Relaxed surfaces of MnSi (P213)

Miller indices refer to the conventional cell with roughly a = 4.6 Å. A slab's termination, or an adsorbate's site, needn't be the most stable one. Unless it was free, the lattice is the bulk crystal's, which may come from another functional.

A (100) slab with H added as an adsorbate (HMn16Si16, net moment 26.4 μB), relaxed in RPBE with the first 16 atoms held:
33
Lattice="4.546 4.546 0 -4.546 4.546 0 0 0 22.1334" pbc="T T F"
Si 1.656 1.812 6.004
Mn -0.627 2.776 5.957
Si 1.656 6.358 6.004
Mn -0.627 7.322 5.957
Si -0.42 0.446 6.765
Si -0.42 4.992 6.765
Mn -2.759 4.075 6.903
Mn 1.787 4.075 6.903
Mn -1.744 1.752 8.172
Mn -1.744 6.298 8.172
Si 0.46 2.714 8.289
Si 0.46 7.26 8.289
Si -1.822 4.104 9.104
Si 2.724 4.104 9.104
Mn -4.031 5.051 9.171
Mn 0.515 5.051 9.171
Si 1.825 1.829 10.527
Mn -0.513 2.782 10.462
Si 1.823 6.374 10.524
Mn -0.515 7.323 10.468
Si 4.095 4.991 11.334
Si -0.444 4.987 11.368
Mn -2.8 4.024 11.455
Mn 1.75 4.016 11.478
Mn -1.776 1.793 12.699
Mn -1.782 6.345 12.728
Si 0.446 7.226 12.849
Si 0.413 2.72 12.877
Si -1.666 4.078 13.635
Si 2.844 4.11 13.663
Mn -3.929 5.045 13.699
Mn 0.595 5.051 13.736
H 1.739 4.187 14.878

A (100) slab with H added as an adsorbate (HMn16Si16, net moment 25.2 μB), relaxed in RPBE with the first 16 atoms held:
33
Lattice="4.546 4.546 0 -4.546 4.546 0 0 0 22.1334" pbc="T T F"
Si 1.656 1.812 6.004
Mn -0.627 2.776 5.957
Si 1.656 6.358 6.004
Mn -0.627 7.322 5.957
Si -0.42 0.446 6.765
Si -0.42 4.992 6.765
Mn -2.759 4.075 6.903
Mn 1.787 4.075 6.903
Mn -1.744 1.752 8.172
Mn -1.744 6.298 8.172
Si 0.46 2.714 8.289
Si 0.46 7.26 8.289
Si -1.822 4.104 9.104
Si 2.724 4.104 9.104
Mn -4.031 5.051 9.171
Mn 0.515 5.051 9.171
Mn -0.514 2.78 10.451
Si -2.712 6.371 10.546
Si 1.822 6.378 10.524
Mn -0.514 7.329 10.461
Si -0.464 5.003 11.342
Si 4.095 4.982 11.35
Mn -2.798 4.016 11.462
Mn 1.75 4.026 11.468
Mn 2.746 6.335 12.714
Si 0.36 2.739 12.786
Mn -1.791 6.345 12.783
Si 0.421 7.282 12.894
Si -1.655 4.036 13.63
Si 2.922 4.109 13.639
Mn 0.627 5.043 13.683
Mn -3.869 5.098 13.666
H -2.664 6.304 14.225

A (100) slab with H added as an adsorbate (HMn16Si16, net moment 25 μB), relaxed in RPBE with the first 16 atoms held:
33
Lattice="4.546 4.546 0 -4.546 4.546 0 0 0 22.1334" pbc="T T F"
Si 1.656 1.812 6.004
Mn -0.627 2.776 5.957
Si 1.656 6.358 6.004
Mn -0.627 7.322 5.957
Si -0.42 0.446 6.765
Si -0.42 4.992 6.765
Mn -2.759 4.075 6.903
Mn 1.787 4.075 6.903
Mn -1.744 1.752 8.172
Mn -1.744 6.298 8.172
Si 0.46 2.714 8.289
Si 0.46 7.26 8.289
Si -1.822 4.104 9.104
Si 2.724 4.104 9.104
Mn -4.031 5.051 9.171
Mn 0.515 5.051 9.171
Si 1.827 1.831 10.524
Mn -0.518 2.782 10.453
Si 1.827 6.37 10.548
Mn -0.51 7.32 10.465
Si -0.456 4.988 11.336
Si 4.079 4.991 11.347
Mn -2.8 4.031 11.459
Mn 1.749 4.012 11.46
Mn -1.802 6.343 12.747
Mn -1.787 1.791 12.752
Si 0.409 2.715 12.841
Si 0.405 7.271 12.841
Si -1.662 4.037 13.616
Si 2.892 4.087 13.633
Mn 0.63 5.035 13.655
Mn -3.931 5.057 13.684
H -1.95 2.396 14.277

A (100) slab with S added as an adsorbate (Mn16SSi16, net moment 24.9 μB), relaxed in RPBE with the first 16 atoms held:
33
Lattice="4.546 4.546 0 -4.546 4.546 0 0 0 22.1334" pbc="T T F"
Si 1.656 1.812 6.004
Mn -0.627 2.776 5.957
Si 1.656 6.358 6.004
Mn -0.627 7.322 5.957
Si -0.42 0.446 6.765
Si -0.42 4.992 6.765
Mn -2.759 4.075 6.903
Mn 1.787 4.075 6.903
Mn -1.744 1.752 8.172
Mn -1.744 6.298 8.172
Si 0.46 2.714 8.289
Si 0.46 7.26 8.289
Si -1.822 4.104 9.104
Si 2.724 4.104 9.104
Mn -4.031 5.051 9.171
Mn 0.515 5.051 9.171
Mn -0.508 2.781 10.456
Si -2.708 6.369 10.55
Si 1.818 6.385 10.522
Mn -0.526 7.325 10.456
Si -0.464 5.01 11.347
Si 4.109 4.964 11.348
Mn -2.791 4.042 11.449
Mn 1.733 4.017 11.468
Mn 2.779 6.275 12.675
Si 0.411 2.706 12.835
Mn -1.762 6.379 12.83
Si 0.475 7.27 12.835
Si -1.655 3.846 13.493
Si 2.842 4.138 13.645
Mn -3.9 5.069 13.729
Mn 0.524 5.055 13.715
S -1.613 5.372 15.016

A (100) slab with S added as an adsorbate (Mn16SSi16, net moment 26.7 μB), relaxed in RPBE with the first 16 atoms held:
33
Lattice="4.546 4.546 0 -4.546 4.546 0 0 0 22.1334" pbc="T T F"
Si 1.656 1.812 6.004
Mn -0.627 2.776 5.957
Si 1.656 6.358 6.004
Mn -0.627 7.322 5.957
Si -0.42 0.446 6.765
Si -0.42 4.992 6.765
Mn -2.759 4.075 6.903
Mn 1.787 4.075 6.903
Mn -1.744 1.752 8.172
Mn -1.744 6.298 8.172
Si 0.46 2.714 8.289
Si 0.46 7.26 8.289
Si -1.822 4.104 9.104
Si 2.724 4.104 9.104
Mn -4.031 5.051 9.171
Mn 0.515 5.051 9.171
Mn -0.514 2.779 10.47
Si -2.717 6.368 10.538
Si 1.824 6.375 10.523
Mn -0.514 7.328 10.456
Si -0.454 5 11.338
Mn 1.73 4.022 11.449
Si 4.108 4.98 11.374
Mn -2.793 4.013 11.494
Mn -1.787 1.789 12.713
Mn -1.782 6.326 12.721
Si 0.434 2.691 12.868
Si 0.394 7.269 12.87
Si 2.858 4.062 13.618
Si -1.652 4.107 13.709
Mn 0.629 5.059 13.711
Mn -3.984 5.052 13.795
S -2.894 3.904 15.467
